Relaxed point defects in HfGe (Cmcm)

Each is one defect in a periodic cell, named by the atoms that it adds and removes. Nearby atoms may have rearranged, and its site needn't be the most stable one. Unless it was free, the lattice is the bulk crystal's, which may come from another functional.

Ga in place of one Hf atom (GaGe24Hf23), relaxed in r2SCAN:
48
Lattice="0 10.025 0 5.6197 -5.0125 -7.7163 -5.6197 5.0125 -7.7163" pbc="T T T"
Ga 0.005 1.841 -14.464
Ge 0.005 4.308 -14.467
Ge 1.807 0.889 -12.584
Hf -1.846 3.584 -12.553
Hf 1.857 3.584 -12.553
Ge -1.797 10.915 -12.584
Ge 0.005 5.989 -12.529
Hf 0.005 8.641 -12.517
Ge 1.914 -0.916 -10.604
Hf 0.005 1.386 -10.592
Ge 0.005 4.09 -10.619
Hf -1.877 6.41 -10.613
Hf 1.887 6.41 -10.613
Ge -1.903 9.109 -10.604
Hf 3.774 -1.428 -8.663
Ge 1.882 0.88 -8.672
Hf -1.861 3.575 -8.669
Hf 1.871 3.575 -8.669
Ge 0.005 5.901 -8.705
Hf -3.763 8.596 -8.664
Hf 0.005 8.589 -8.694
Ge -1.872 10.905 -8.673
Ge -3.813 5.902 -8.633
Ge 3.823 5.903 -8.632
Hf -1.828 6.4 -6.75
Ge 1.875 -0.942 -6.75
Hf 0.005 1.396 -6.75
Hf 3.728 1.445 -6.75
Ge -3.741 4.105 -6.75
Ge 0.005 4.095 -6.75
Ge 3.752 4.106 -6.75
Hf 1.837 6.399 -6.75
Ge -1.864 9.083 -6.75
Hf -3.717 11.469 -6.75
Ge 1.882 0.88 -4.827
Hf -1.861 3.575 -4.831
Hf 1.871 3.575 -4.831
Ge 0.005 5.901 -4.795
Hf 0.005 8.589 -4.806
Ge -1.872 10.905 -4.827
Ge 1.914 -0.916 -2.896
Hf 0.005 1.385 -2.908
Ge 0.005 4.09 -2.881
Hf -1.877 6.41 -2.886
Hf 1.887 6.41 -2.887
Ge -1.903 9.109 -2.896
Ge 0.005 5.989 -0.971
Hf 0.005 8.641 -0.983

Ga in place of one Ge atom (GaGe23Hf24), relaxed in r2SCAN:
48
Lattice="0 10.025 0 5.6197 -5.0125 -7.7163 -5.6197 5.0125 -7.7163" pbc="T T T"
Hf 0 1.435 -14.468
Ga 0 4.142 -14.468
Ge 0 5.885 -12.577
Ge 1.877 0.899 -12.537
Hf -1.885 3.582 -12.53
Hf 1.885 3.582 -12.53
Hf 0 8.587 -12.542
Ge -1.877 10.924 -12.537
Ge 1.871 -0.907 -10.613
Hf 0 1.429 -10.615
Ge 0 4.111 -10.617
Hf -1.868 6.437 -10.618
Hf 1.868 6.437 -10.618
Ge -1.871 9.118 -10.613
Hf 3.734 -1.431 -8.69
Ge 1.871 0.902 -8.685
Hf -1.87 3.588 -8.679
Hf 1.87 3.588 -8.679
Ge -3.743 5.911 -8.682
Ge 0 5.915 -8.687
Ge 3.743 5.911 -8.682
Hf -3.734 8.594 -8.69
Hf 0 8.6 -8.68
Ge -1.871 10.927 -8.685
Ge 1.882 -0.899 -6.752
Hf 0 1.426 -6.752
Hf 3.723 1.45 -6.752
Ge -3.748 4.124 -6.752
Ge 0 4.111 -6.752
Ge 3.748 4.124 -6.752
Hf -1.869 6.439 -6.752
Hf 1.869 6.439 -6.752
Ge -1.882 9.126 -6.752
Hf -3.723 11.475 -6.752
Ge 1.871 0.902 -4.818
Hf -1.87 3.588 -4.825
Hf 1.87 3.588 -4.825
Ge 0 5.915 -4.816
Hf 0 8.6 -4.824
Ge -1.871 10.927 -4.818
Ge 1.871 -0.907 -2.89
Hf 0 1.429 -2.888
Ge 0 4.111 -2.887
Hf -1.868 6.437 -2.885
Hf 1.868 6.437 -2.885
Ge -1.871 9.118 -2.89
Hf 0 8.587 -0.962
Ge 0 5.885 -0.927
